Relaxed point defects in Mg3CdTe4 (P-43m)

Each is one defect in a periodic cell, named by the atoms that it adds and removes. Nearby atoms may have rearranged, and its site needn't be the most stable one. Unless it was free, the lattice is the bulk crystal's, which may come from another functional.

One interstitial Ni atom (Cd6Mg18NiTe24, charge +1, atomic moments summing to 1 μB), relaxed in r2SCAN+rVV10:
49
Lattice="6.4582 -6.4582 6.4582 6.4582 -6.4582 -6.4582 6.4582 12.9163 0" pbc="T T T"
Te 8.116 -4.793 -4.783
Te 11.252 -1.656 -4.784
Te 11.277 4.838 -4.789
Mg 9.689 -6.517 -3.241
Mg 6.386 -3.227 -3.239
Ni 9.707 -3.249 -3.217
Mg 9.689 0.073 -3.241
Mg 12.914 3.23 -3.219
Mg 9.666 6.468 -3.213
Te 11.268 -4.808 -1.682
Te 8.115 -1.652 -1.697
Te 4.825 1.632 -1.657
Te 11.291 -11.264 -1.616
Te 1.647 -1.634 -1.62
Te 14.559 -1.628 -1.627
Te 11.286 1.639 -1.626
Te 8.089 4.803 -1.621
Te 14.548 4.821 -1.633
Te 11.272 8.086 -1.625
Cd 12.98 -6.512 0.028
Mg 9.686 -3.229 0.023
Mg 16.16 -3.201 0.005
Cd 6.418 0.033 0.016
Cd 12.927 0.01 -0.002
Mg 3.235 3.224 -0.031
Mg 9.708 3.236 0.01
Mg 16.122 3.223 0.005
Cd 12.908 6.446 -0.003
Cd 6.518 6.505 -0.034
Mg 9.672 9.662 0.008
Te 11.258 -8.067 1.611
Te 8.086 -4.825 1.622
Te 14.535 -4.793 1.613
Te 4.834 -1.656 1.612
Te 11.282 -1.626 1.62
Te 8.106 1.617 1.614
Te 14.542 1.637 1.648
Te 11.289 4.824 1.651
Te 8.094 8.083 1.669
Mg 9.666 -6.451 3.224
Mg 6.46 -3.242 3.222
Mg 12.905 -3.209 3.221
Mg 9.704 0.003 3.221
Mg 6.519 3.232 3.22
Mg 12.914 3.227 3.246
Mg 9.707 6.453 3.246
Te 8.103 -1.638 4.799
Te 11.271 1.628 4.845
Cd 12.867 6.406 6.425

One interstitial Ni atom (Cd6Mg18NiTe24, charge +3, atomic moments summing to 2.3 μB), relaxed in r2SCAN+rVV10:
49
Lattice="6.4582 -6.4582 6.4582 6.4582 -6.4582 -6.4582 6.4582 12.9163 0" pbc="T T T"
Te 8.169 -4.95 -4.985
Te 11.29 -1.631 -4.824
Te 8.053 1.592 -4.773
Te 11.241 4.768 -4.791
Mg 6.389 -3.185 -3.182
Mg 12.917 -3.2 -3.221
Mg 9.743 0.03 -3.233
Mg 12.912 3.189 -3.221
Mg 9.639 6.398 -3.214
Mg 9.685 -6.46 -3.089
Te 8.17 -1.7 -1.705
Te 17.663 1.695 -1.699
Te 11.317 8.018 -1.689
Te 11.297 -4.804 -1.639
Te 14.531 -1.637 -1.597
Te 11.305 1.62 -1.602
Te 8.093 4.782 -1.568
Te 14.533 4.797 -1.643
Te 1.718 -1.513 -1.523
Te 4.73 1.498 -1.513
Cd 12.904 -6.43 -0.003
Mg 16.07 -3.25 0.033
Mg 9.741 -3.224 0.015
Ni 3.21 -0.002 -0.021
Cd 6.764 -0.003 -0.023
Cd 12.916 -0.01 0.042
Cd 19.079 -0.007 -0.026
Mg 9.766 3.238 0.024
Mg 16.087 3.219 0.016
Mg 3.206 3.414 -0.037
Cd 6.467 6.449 0.005
Cd 12.93 6.42 -0.007
Mg 9.705 9.494 -0.03
Te 4.737 -1.505 1.464
Te 11.299 -8.131 1.589
Te 8.057 -4.778 1.587
Te 8.087 8.075 1.641
Te 11.265 -1.639 1.692
Te 14.559 1.633 1.69
Te 8.139 1.684 1.669
Te 11.318 4.859 1.679
Mg 9.678 -6.452 3.043
Mg 12.989 -3.155 3.194
Mg 12.829 3.143 3.192
Mg 9.635 6.417 3.234
Mg 6.503 -3.263 3.266
Mg 9.736 0.057 3.254
Te 8.049 -1.567 4.764
Te 11.287 1.663 4.903

One interstitial O atom (Cd6Mg18OTe24, charge -2), relaxed in r2SCAN+rVV10:
49
Lattice="6.4582 -6.4582 6.4582 6.4582 -6.4582 -6.4582 6.4582 12.9163 0" pbc="T T T"
Te 7.834 -4.839 -4.801
Te 11.26 -1.386 -4.798
Te 8.108 1.635 -4.822
Te 11.201 4.754 -4.849
Mg 10.148 -5.959 -3.662
Mg 9.67 6.459 -3.268
Mg 12.974 3.322 -3.207
Mg 6.443 -3.16 -3.135
Mg 9.636 0.049 -3.119
Te 8.243 -7.941 -1.808
Te 14.4 -1.786 -1.815
Te 4.83 1.623 -1.794
Te 11.332 1.707 -1.628
Te 8.082 4.839 -1.624
Te 11.244 8.066 -1.636
Te 8.003 -1.525 -1.516
Te 11.313 -4.847 -1.364
Mg 9.635 -9.632 -0.101
Cd 6.56 -6.483 -0.113
Mg 16.038 -3.22 -0.101
Cd 12.967 -0.072 -0.117
Cd 13.021 -6.602 0.019
Mg 3.24 -3.241 0.007
Mg 9.642 -3.163 0.022
Cd 19.267 -0.045 -0.013
Mg 9.732 3.26 0.014
Cd 6.462 6.547 -0.013
Cd 6.175 0.3 0.326
Mg 3.667 2.775 0.499
Te 11.242 -8.147 1.632
Te 8.066 -4.824 1.636
Te 11.303 -1.586 1.633
Te 14.549 1.628 1.561
Te 11.334 4.886 1.599
Te 8.1 8.122 1.649
Te 4.862 -1.809 1.695
Te 8.284 1.626 1.686
O 4.767 1.693 1.691
Mg 5.961 2.778 2.791
Mg 9.667 -6.476 3.174
Mg 12.929 -3.211 3.176
Mg 12.929 3.234 3.17
Mg 9.609 6.377 3.232
Mg 9.675 -0.103 3.342
Mg 6.536 -3.255 3.356
Te 11.29 1.68 4.784
Te 14.541 4.818 4.826
Te 11.21 8.041 4.794
Te 8.264 -1.828 4.998

One interstitial O atom (Cd6Mg18OTe24, charge +2), relaxed in r2SCAN+rVV10:
49
Lattice="6.4582 -6.4582 6.4582 6.4582 -6.4582 -6.4582 6.4582 12.9163 0" pbc="T T T"
Te 8.173 -5.961 -4.762
O 8.26 -3.969 -4.824
Te 11.247 -1.512 -4.783
Te 11.355 4.807 -4.792
Te 8.044 1.747 -4.713
Mg 6.924 -3.15 -3.539
Mg 12.998 3.143 -3.263
Mg 9.685 0.113 -3.163
Mg 9.783 6.461 -3.14
Mg 9.931 -6.785 -2.425
Te 5.093 -4.699 -1.835
Te 14.558 -1.621 -1.66
Te 11.235 -4.607 -1.559
Te 8.024 -1.505 -1.598
Te 11.299 1.711 -1.617
Te 17.672 1.659 -1.624
Te 4.531 1.911 -1.624
Te 8.103 4.862 -1.609
Te 14.484 4.58 -1.368
Cd 6.402 0.374 -0.264
Mg 9.686 9.661 -0.269
Cd 12.902 -0.002 -0.076
Mg 16.091 -3.194 0.046
Mg 9.634 3.232 0.014
Cd 6.433 6.503 -0.048
Cd 12.809 6.456 -0.03
Cd 12.877 -6.243 0.066
Mg 9.609 -3.043 0.083
Mg 16.176 3.125 0.266
Mg 2.975 3.394 0.299
Te 4.179 -0.946 1.398
Te 8.185 8.142 1.508
Te 11.413 -8.076 1.637
Te 8.071 -4.828 1.555
Te 11.25 -1.512 1.647
Te 8.009 1.638 1.638
Te 11.228 4.831 1.618
Te 14.557 1.455 1.69
Mg 9.771 -6.4 3.14
Mg 12.825 3.092 3.072
Mg 9.654 0.058 3.249
Mg 6.438 3.318 3.18
Mg 9.637 6.46 3.168
Mg 12.829 -3.084 3.271
Mg 6.84 -3.562 3.603
Te 14.58 4.715 4.489
Te 11.218 1.693 4.85
Te 8.008 -1.495 4.901
Cd 12.689 6.046 5.984

One interstitial O atom (Cd6Mg18OTe24, charge +1, atomic moments summing to 0.6 μB), loosely relaxed in r2SCAN+rVV10:
49
Lattice="6.4582 -6.4582 6.4582 6.4582 -6.4582 -6.4582 6.4582 12.9163 0" pbc="T T T"
Te 8.445 -5.674 -4.97
O 8.041 -3.722 -4.872
Te 11.225 -1.509 -4.792
Te 11.307 4.764 -4.808
Te 8.005 1.723 -4.715
Mg 6.75 -3.084 -3.525
Mg 12.992 3.167 -3.261
Mg 9.679 0.121 -3.157
Mg 9.746 6.444 -3.202
Mg 6.314 3.277 -3.101
Mg 9.968 -6.689 -2.794
Te 5.079 -4.781 -1.873
Te 14.545 -1.618 -1.65
Te 11.311 -11.278 -1.579
Te 11.25 -4.631 -1.59
Te 8.037 -1.515 -1.622
Te 11.318 1.7 -1.594
Te 8.081 4.851 -1.628
Te 14.557 4.704 -1.524
Te 4.533 1.794 -1.41
Mg 9.801 9.559 -0.173
Cd 6.454 -6.429 -0.029
Cd 12.861 -6.302 0.034
Mg 16.065 -3.228 0.032
Mg 9.586 -3.101 0.049
Cd 12.89 -0.034 -0.006
Cd 6.357 0.113 -0.024
Mg 9.67 3.272 0.009
Cd 6.438 6.497 -0.025
Mg 16.181 3.172 0.147
Mg 2.843 3.529 0.269
Te 11.28 -7.993 1.649
Te 8.057 -4.789 1.634
Te 4.75 -1.645 1.573
Te 8.042 1.681 1.615
Te 11.28 4.868 1.619
Te 8.174 8.093 1.56
Te 11.227 -1.587 1.685
Te 14.556 1.533 1.653
Mg 12.854 3.145 3.126
Mg 6.425 -3.219 3.226
Mg 9.635 0.071 3.237
Mg 6.435 3.318 3.171
Mg 9.696 6.477 3.242
Mg 9.668 -6.377 3.266
Te 14.613 4.653 4.65
Te 7.945 -1.503 4.797
Te 11.227 1.677 4.843
Cd 12.804 6.121 6.166

One interstitial Fe atom (Cd6FeMg18Te24, charge +2, atomic moments summing to 3.6 μB), relaxed in r2SCAN+rVV10:
49
Lattice="6.4582 -6.4582 6.4582 6.4582 -6.4582 -6.4582 6.4582 12.9163 0" pbc="T T T"
Te 8.119 -4.878 -4.898
Te 11.285 -1.629 -4.82
Te 8.07 1.612 -4.788
Te 11.254 4.782 -4.8
Mg 6.404 -3.201 -3.195
Mg 12.915 -3.206 -3.222
Mg 9.725 0.026 -3.229
Mg 12.913 3.197 -3.222
Mg 9.646 6.409 -3.221
Mg 9.684 -6.462 -3.113
Te 8.141 -1.679 -1.684
Te 11.302 8.034 -1.675
Te 11.291 -4.808 -1.634
Te 1.683 -1.574 -1.581
Te 14.534 -1.635 -1.608
Te 4.774 1.564 -1.58
Te 11.297 1.626 -1.608
Te 8.09 4.793 -1.587
Te 14.54 4.797 -1.634
Cd 12.918 -6.431 -0.003
Mg 9.723 -3.221 0.013
Mg 16.095 -3.241 0.017
Fe 3.217 0.007 0.003
Cd 6.679 -0.004 -0.013
Cd 12.916 -0.005 0.031
Cd 19.154 -0.008 -0.02
Mg 9.736 3.233 0.017
Mg 16.109 3.213 0.013
Mg 3.213 3.369 -0.023
Cd 12.919 6.422 -0.004
Cd 6.457 6.452 0
Mg 9.696 9.532 -0.022
Te 11.301 -8.12 1.594
Te 8.067 -4.797 1.596
Te 4.781 -1.583 1.551
Te 8.085 8.075 1.642
Te 11.274 -1.64 1.673
Te 14.555 1.633 1.671
Te 8.119 1.669 1.66
Te 11.301 4.843 1.666
Mg 9.683 -6.46 3.079
Mg 12.966 -3.179 3.205
Mg 9.724 0.04 3.24
Mg 12.86 3.172 3.202
Mg 9.648 6.425 3.233
Mg 6.498 -3.254 3.253
Te 8.067 -1.587 4.78
Te 11.235 8.132 4.773
Te 11.284 1.657 4.87

One interstitial Fe atom (Cd6FeMg18Te24, charge +4, atomic moments summing to 2.4 μB), relaxed in r2SCAN+rVV10:
49
Lattice="6.4582 -6.4582 6.4582 6.4582 -6.4582 -6.4582 6.4582 12.9163 0" pbc="T T T"
Te 8.11 -4.892 -4.924
Te 11.284 -1.634 -4.82
Te 8.03 1.58 -4.773
Te 11.228 4.796 -4.798
Mg 9.686 -6.457 -3.161
Mg 6.431 -3.216 -3.235
Mg 9.72 0.01 -3.22
Mg 12.908 3.218 -3.237
Mg 6.502 3.265 -3.214
Mg 9.65 6.423 -3.198
Te 4.862 -4.862 -1.678
Te 8.14 -1.699 -1.689
Te 11.302 -4.829 -1.646
Te 1.669 -1.56 -1.575
Te 14.523 -1.629 -1.603
Te 4.782 1.544 -1.566
Te 11.302 1.629 -1.609
Te 8.095 4.798 -1.567
Te 14.535 4.826 -1.647
Cd 6.471 -6.472 -0.018
Cd 12.905 -6.464 -0.02
Mg 9.739 -3.23 -0.025
Fe 3.214 -0.005 0.002
Cd 6.702 -0.001 -0.027
Cd 12.91 -0.009 0.038
Cd 19.13 -0.01 -0.034
Mg 16.088 3.219 -0.022
Mg 9.762 3.252 0.041
Mg 3.214 3.352 -0.039
Cd 6.468 6.453 0.023
Mg 9.703 9.557 -0.045
Mg 16.064 -3.258 0.052
Te 4.794 -1.571 1.532
Te 11.282 -8.137 1.6
Te 8.083 -4.784 1.599
Te 8.096 8.092 1.641
Te 11.278 -1.651 1.685
Te 14.537 1.646 1.682
Te 8.146 1.66 1.661
Te 11.337 4.866 1.686
Mg 9.682 -6.459 3.093
Mg 6.476 -3.243 3.219
Mg 6.472 3.231 3.221
Mg 9.656 6.433 3.24
Mg 9.722 0.029 3.265
Mg 12.869 3.187 3.253
Te 4.772 -4.766 4.769
Te 8.052 -1.608 4.78
Te 11.272 1.659 4.905

One interstitial Fe atom (Cd6FeMg18Te24, atomic moments summing to 2.2 μB), relaxed in r2SCAN+rVV10:
49
Lattice="6.4582 -6.4582 6.4582 6.4582 -6.4582 -6.4582 6.4582 12.9163 0" pbc="T T T"
Te 8.005 -4.763 -4.766
Te 11.292 -1.63 -4.827
Te 8.09 1.601 -4.825
Te 11.231 4.811 -4.817
Mg 12.915 3.237 -3.252
Mg 9.59 -6.392 -3.161
Mg 9.732 0.009 -3.227
Mg 6.499 3.213 -3.229
Mg 9.652 6.435 -3.211
Mg 6.381 -3.151 -3.13
Te 17.702 1.666 -1.667
Te 11.279 -4.804 -1.632
Te 8.203 -1.676 -1.647
Te 14.522 -1.631 -1.644
Te 4.715 1.749 -1.632
Te 11.292 1.657 -1.624
Te 8.084 4.804 -1.599
Te 14.501 4.827 -1.612
Te 11.272 8.037 -1.626
Te 1.609 -1.536 -1.538
Fe 3.864 -0.437 -0.452
Cd 6.477 -0.107 -0.093
Cd 12.901 -6.458 -0.031
Mg 3.281 -3.221 -0.045
Mg 16.111 -3.231 -0.011
Cd 12.905 0.008 0.01
Mg 9.681 3.208 0.036
Mg 16.116 3.235 -0.014
Cd 6.448 6.472 -0.001
Mg 9.72 -3.252 0.057
Cd 19.263 0.08 0.061
Mg 3.136 3.291 0.061
Cd 12.887 6.436 0.052
Te 11.277 -8.103 1.593
Te 8.053 1.577 1.595
Te 8.091 8.121 1.596
Te 8.103 -4.862 1.652
Te 11.308 -1.636 1.67
Te 14.55 1.646 1.656
Te 11.262 4.808 1.689
Te 4.704 -1.632 1.754
Mg 9.744 -6.506 3.236
Mg 6.485 -3.246 3.214
Mg 9.692 0.022 3.214
Mg 6.463 3.207 3.2
Mg 9.641 6.476 3.217
Mg 12.948 3.249 3.266
Te 8.079 -1.607 4.796
Te 11.277 1.655 4.824

One interstitial Fe atom (Cd6FeMg18Te24, charge -2, atomic moments summing to 2.2 μB), relaxed in r2SCAN+rVV10:
49
Lattice="6.4582 -6.4582 6.4582 6.4582 -6.4582 -6.4582 6.4582 12.9163 0" pbc="T T T"
Te 8.485 -4.959 -4.908
Te 8.109 1.702 -4.792
Te 11.392 -1.486 -4.681
Te 11.239 4.842 -4.735
Mg 6.648 -3.368 -3.377
Mg 12.951 3.271 -3.209
Mg 9.732 6.616 -3.173
Mg 9.902 -6.551 -3.093
Mg 9.635 0.042 -3.142
Te 4.983 2.029 -1.752
Te 8.024 -1.657 -1.659
Te 14.58 -1.624 -1.652
Te 8.096 -8.058 -1.573
Te 4.933 -4.73 -1.611
Te 11.253 1.733 -1.625
Te 8.141 4.971 -1.625
Te 11.318 -4.73 -1.535
Te 17.737 1.522 -1.464
Cd 5.294 -0.826 -0.794
Fe 2.643 -0.3 -0.339
Cd 12.913 0.04 -0.093
Cd 6.507 12.641 -0.063
Cd 12.914 -6.428 0.05
Mg 9.602 -3.188 0.045
Mg 16.159 -3.194 0.024
Mg 9.704 -9.651 0.05
Cd 6.487 -6.387 0.066
Mg 3.413 -2.897 0.062
Mg 9.517 3.189 0.053
Mg 3.479 3.365 0.055
Cd 6.518 6.572 0.054
Te 7.903 1.508 1.488
Te 11.221 -1.489 1.556
Te 14.499 1.643 1.614
Te 11.148 4.888 1.554
Te 8.182 8.248 1.612
Te 11.359 -8.124 1.679
Te 8.222 -4.92 1.751
Te 5.093 -1.815 2.084
Mg 12.993 -2.946 3.101
Mg 12.614 3.126 3.082
Mg 9.517 0.061 3.167
Mg 6.547 3.162 3.192
Mg 9.677 6.544 3.239
Mg 9.873 -6.477 3.501
Mg 6.666 -3.445 3.547
Te 14.478 4.477 4.495
Te 11.175 1.574 4.847
Te 8.183 -1.604 4.982

One interstitial Fe atom (Cd6FeMg18Te24, charge -4, atomic moments summing to 3.2 μB), loosely relaxed in r2SCAN+rVV10:
49
Lattice="6.4582 -6.4582 6.4582 6.4582 -6.4582 -6.4582 6.4582 12.9163 0" pbc="T T T"
Te 11.412 4.886 -4.885
Te 11.266 -1.685 -4.8
Te 7.883 -4.128 -4.115
Mg 9.771 -6.247 -3.814
Mg 9.726 6.494 -3.345
Mg 12.911 -3.225 -3.17
Mg 9.512 -0.151 -3.196
Mg 12.951 3.269 -3.243
Mg 6.081 -2.642 -2.688
Te 4.635 1.876 -2.088
Te 8.187 -8.014 -1.793
Te 11.214 1.639 -1.779
Te 8.044 4.828 -1.772
Te 11.243 -4.844 -1.671
Te 14.651 -1.614 -1.701
Te 11.116 8.106 -1.584
Te 17.972 1.339 -1.371
Te 7.87 -1.131 -1.189
Mg 9.799 -9.712 -0.232
Cd 6.491 -6.46 -0.161
Mg 9.507 -3.17 -0.164
Cd 12.895 0.01 -0.185
Cd 12.928 -6.545 -0.147
Mg 16.295 -3.201 -0.063
Mg 3.107 -2.996 -0.096
Fe 3.576 -0.258 -0.085
Mg 9.594 3.196 -0.12
Cd 6.475 6.401 0.062
Mg 3.424 2.538 0.384
Cd 0.995 -0.166 0.659
Cd 5.849 0.635 0.747
Te 11.261 -1.609 1.446
Te 14.571 1.596 1.417
Te 11.181 4.84 1.441
Te 11.202 -8.055 1.533
Te 8.1 -4.893 1.549
Te 14.638 -4.858 1.491
Te 8.107 8.094 1.611
Te 8.266 1.718 1.825
Te 4.783 -2.117 1.982
Mg 12.718 3.033 2.9
Mg 12.938 -3.221 2.97
Mg 9.856 6.575 3.24
Mg 9.596 -6.627 3.274
Mg 9.649 -0.24 3.286
Mg 6.583 -3.493 3.447
Te 14.228 4.585 4.463
Te 11.284 1.492 4.769
Te 8.231 -1.856 5.015

One interstitial Fe atom (Cd6FeMg18Te24, charge -3, atomic moments summing to 1.8 μB), relaxed in r2SCAN+rVV10:
49
Lattice="6.4582 -6.4582 6.4582 6.4582 -6.4582 -6.4582 6.4582 12.9163 0" pbc="T T T"
Cd 12.974 6.075 -6.267
Te 8.272 -4.673 -4.929
Te 11.389 -1.42 -4.637
Te 11.101 4.759 -4.642
Mg 9.874 -6.788 -3.91
Mg 6.563 -3.246 -3.252
Mg 12.951 3.284 -3.178
Mg 9.718 6.692 -3.158
Mg 9.542 0.044 -3.124
Te 11.157 -4.903 -1.813
Te 4.96 2.096 -1.756
Te 8.202 -7.992 -1.745
Te 14.572 -1.621 -1.676
Te 11.207 1.745 -1.629
Te 8.1 5.016 -1.644
Te 4.886 -4.685 -1.533
Te 7.949 -1.565 -1.524
Te 17.79 1.406 -1.367
Cd 5.268 -0.589 -0.332
Mg 9.729 -9.614 -0.054
Cd 12.795 -6.424 -0.104
Mg 9.618 -3.3 -0.077
Fe 2.649 -0.248 -0.127
Cd 12.902 0.061 -0.119
Cd 6.602 -6.374 -0.013
Mg 16.108 -3.228 0.003
Mg 9.511 3.25 0.041
Cd 6.476 6.621 0.041
Mg 3.491 3.436 0.098
Mg 3.404 -2.794 0.257
Te 11.207 -1.533 1.465
Te 7.893 1.562 1.48
Te 11.206 4.924 1.504
Te 14.477 -4.799 1.604
Te 14.512 1.691 1.559
Te 8.158 8.222 1.648
Te 11.346 -8.11 1.656
Te 8.398 -5.059 1.748
Te 5.377 -2.212 2.184
Mg 12.983 -2.932 3.06
Mg 9.52 0.038 3.095
Mg 12.691 3.204 3.076
Mg 6.485 3.154 3.222
Mg 9.732 6.551 3.236
Mg 9.994 -6.587 3.635
Mg 6.931 -3.722 3.727
Te 14.492 4.533 4.575
Te 11.174 1.609 4.778
Te 8.234 -1.565 4.972

One interstitial Fe atom (Cd6FeMg18Te24, charge -1, atomic moments summing to 2.8 μB), loosely relaxed in r2SCAN+rVV10:
49
Lattice="6.4582 -6.4582 6.4582 6.4582 -6.4582 -6.4582 6.4582 12.9163 0" pbc="T T T"
Cd 6.431 -6.301 -6.324
Te 11.268 4.791 -4.856
Te 8.085 1.624 -4.792
Te 7.829 -4.587 -4.619
Mg 9.883 0.105 -3.292
Mg 12.967 3.264 -3.261
Mg 9.681 6.387 -3.247
Mg 9.475 -6.234 -3.092
Mg 6.457 3.182 -3.131
Mg 6.036 -2.702 -2.681
Te 8.624 -1.805 -1.826
Te 14.512 -1.679 -1.688
Te 11.34 -4.789 -1.605
Te 11.364 1.707 -1.6
Te 8.148 4.766 -1.608
Te 14.494 4.85 -1.573
Te 11.275 7.932 -1.613
Te 1.578 -1.529 -1.527
Te 4.624 1.832 -1.525
Cd 6.374 -0.681 -0.613
Fe 3.845 -0.563 -0.56
Cd 12.949 -6.461 -0.055
Mg 3.429 -3.2 -0.052
Cd 6.521 6.479 -0.063
Mg 16.108 -3.238 -0.018
Cd 12.921 -0.038 -0.007
Mg 16.134 3.227 -0.04
Mg 9.81 -3.279 0.137
Mg 9.632 3.112 0.095
Cd 12.886 6.403 0.123
Mg 3.048 3.334 0.171
Te 7.916 1.395 1.419
Te 11.245 -8.048 1.533
Te 14.571 1.626 1.645
Te 4.916 4.864 1.577
Te 8.132 8.145 1.568
Te 8.05 -4.8 1.687
Te 11.35 -1.619 1.731
Te 11.236 4.756 1.716
Te 4.583 -1.496 1.893
Mg 9.622 0.066 3.142
Mg 6.494 3.12 3.092
Mg 9.776 -6.457 3.235
Mg 6.385 -3.153 3.231
Mg 9.631 6.47 3.214
Mg 12.954 3.218 3.27
Te 8.097 -1.6 4.781
Te 11.261 1.631 4.806
Te 11.25 8.087 4.796

One interstitial Fe atom (Cd6FeMg18Te24, charge +1, atomic moments summing to 2.8 μB), relaxed in r2SCAN+rVV10:
49
Lattice="6.4582 -6.4582 6.4582 6.4582 -6.4582 -6.4582 6.4582 12.9163 0" pbc="T T T"
Te 8.088 -4.834 -4.837
Te 11.281 -1.641 -4.829
Te 8.072 1.62 -4.804
Te 11.267 4.805 -4.815
Mg 9.682 -6.455 -3.186
Mg 6.414 -3.203 -3.201
Mg 12.913 -3.219 -3.226
Mg 9.71 0.01 -3.238
Mg 12.913 3.212 -3.227
Mg 9.665 6.429 -3.222
Te 8.13 -1.664 -1.663
Te 17.714 1.653 -1.656
Te 11.288 -4.825 -1.639
Te 1.654 -1.62 -1.625
Te 14.54 -1.635 -1.622
Te 4.806 1.59 -1.604
Te 11.289 1.625 -1.623
Te 8.091 4.801 -1.608
Te 14.548 4.812 -1.643
Te 11.288 8.061 -1.65
Cd 12.918 -6.455 -0.005
Mg 9.711 -3.237 0.007
Mg 16.112 -3.235 0.013
Fe 3.188 0.013 0.007
Cd 6.598 -0.007 -0.006
Cd 12.916 -0.005 0.019
Cd 19.269 -0.004 -0.011
Mg 9.719 3.229 0.01
Mg 16.122 3.223 0.007
Mg 3.217 3.277 -0.009
Cd 12.925 6.439 -0.004
Cd 6.461 6.453 0.003
Mg 9.691 9.618 -0.014
Te 11.282 -8.101 1.617
Te 8.078 -4.81 1.621
Te 4.806 -1.606 1.585
Te 8.092 8.089 1.636
Te 11.276 -1.641 1.655
Te 14.553 1.632 1.655
Te 8.116 1.654 1.654
Te 11.293 4.837 1.651
Mg 9.683 -6.458 3.165
Mg 6.47 -3.241 3.242
Mg 12.935 -3.207 3.221
Mg 9.71 0.017 3.241
Mg 12.88 3.193 3.212
Mg 9.664 6.443 3.23
Te 8.084 -1.622 4.802
Te 11.281 1.645 4.855

One interstitial Fe atom (Cd6FeMg18Te24, charge +3, atomic moments summing to 4.3 μB), relaxed in r2SCAN+rVV10:
49
Lattice="6.4582 -6.4582 6.4582 6.4582 -6.4582 -6.4582 6.4582 12.9163 0" pbc="T T T"
Te 8.164 -4.921 -4.948
Te 11.29 -1.62 -4.816
Te 8.067 1.605 -4.779
Te 11.251 4.77 -4.792
Mg 6.389 -3.177 -3.177
Mg 12.918 -3.19 -3.218
Mg 9.735 0.036 -3.225
Mg 12.908 3.183 -3.223
Mg 9.642 6.395 -3.215
Mg 9.684 -6.459 -3.044
Te 8.152 -1.685 -1.693
Te 11.326 8.016 -1.69
Te 11.295 -4.788 -1.629
Te 14.53 -1.633 -1.597
Te 4.731 1.531 -1.551
Te 11.301 1.625 -1.601
Te 8.092 4.789 -1.57
Te 14.533 4.78 -1.635
Te 1.719 -1.544 -1.547
Cd 12.913 -6.411 0
Mg 9.73 -3.211 0.02
Mg 16.082 -3.241 0.022
Fe 3.226 -0.005 -0.006
Cd 6.734 0.009 -0.021
Cd 12.913 -0.006 0.037
Cd 19.095 -0.014 -0.023
Mg 9.75 3.233 0.02
Mg 16.097 3.205 0.017
Mg 3.212 3.444 -0.034
Cd 12.918 6.4 -0.003
Cd 6.459 6.454 -0.003
Mg 9.705 9.466 -0.032
Te 4.749 -1.539 1.513
Te 11.311 -8.131 1.576
Te 8.055 -4.792 1.577
Te 8.084 8.071 1.643
Te 11.262 -1.633 1.685
Te 14.564 1.624 1.683
Te 8.12 1.684 1.666
Te 11.304 4.848 1.679
Mg 9.681 -6.464 3.013
Mg 13.004 -3.134 3.172
Mg 9.728 0.058 3.243
Mg 12.823 3.125 3.171
Mg 9.635 6.414 3.235
Mg 6.523 -3.286 3.28
Te 8.047 -1.564 4.766
Te 11.219 8.137 4.763
Te 11.281 1.66 4.889
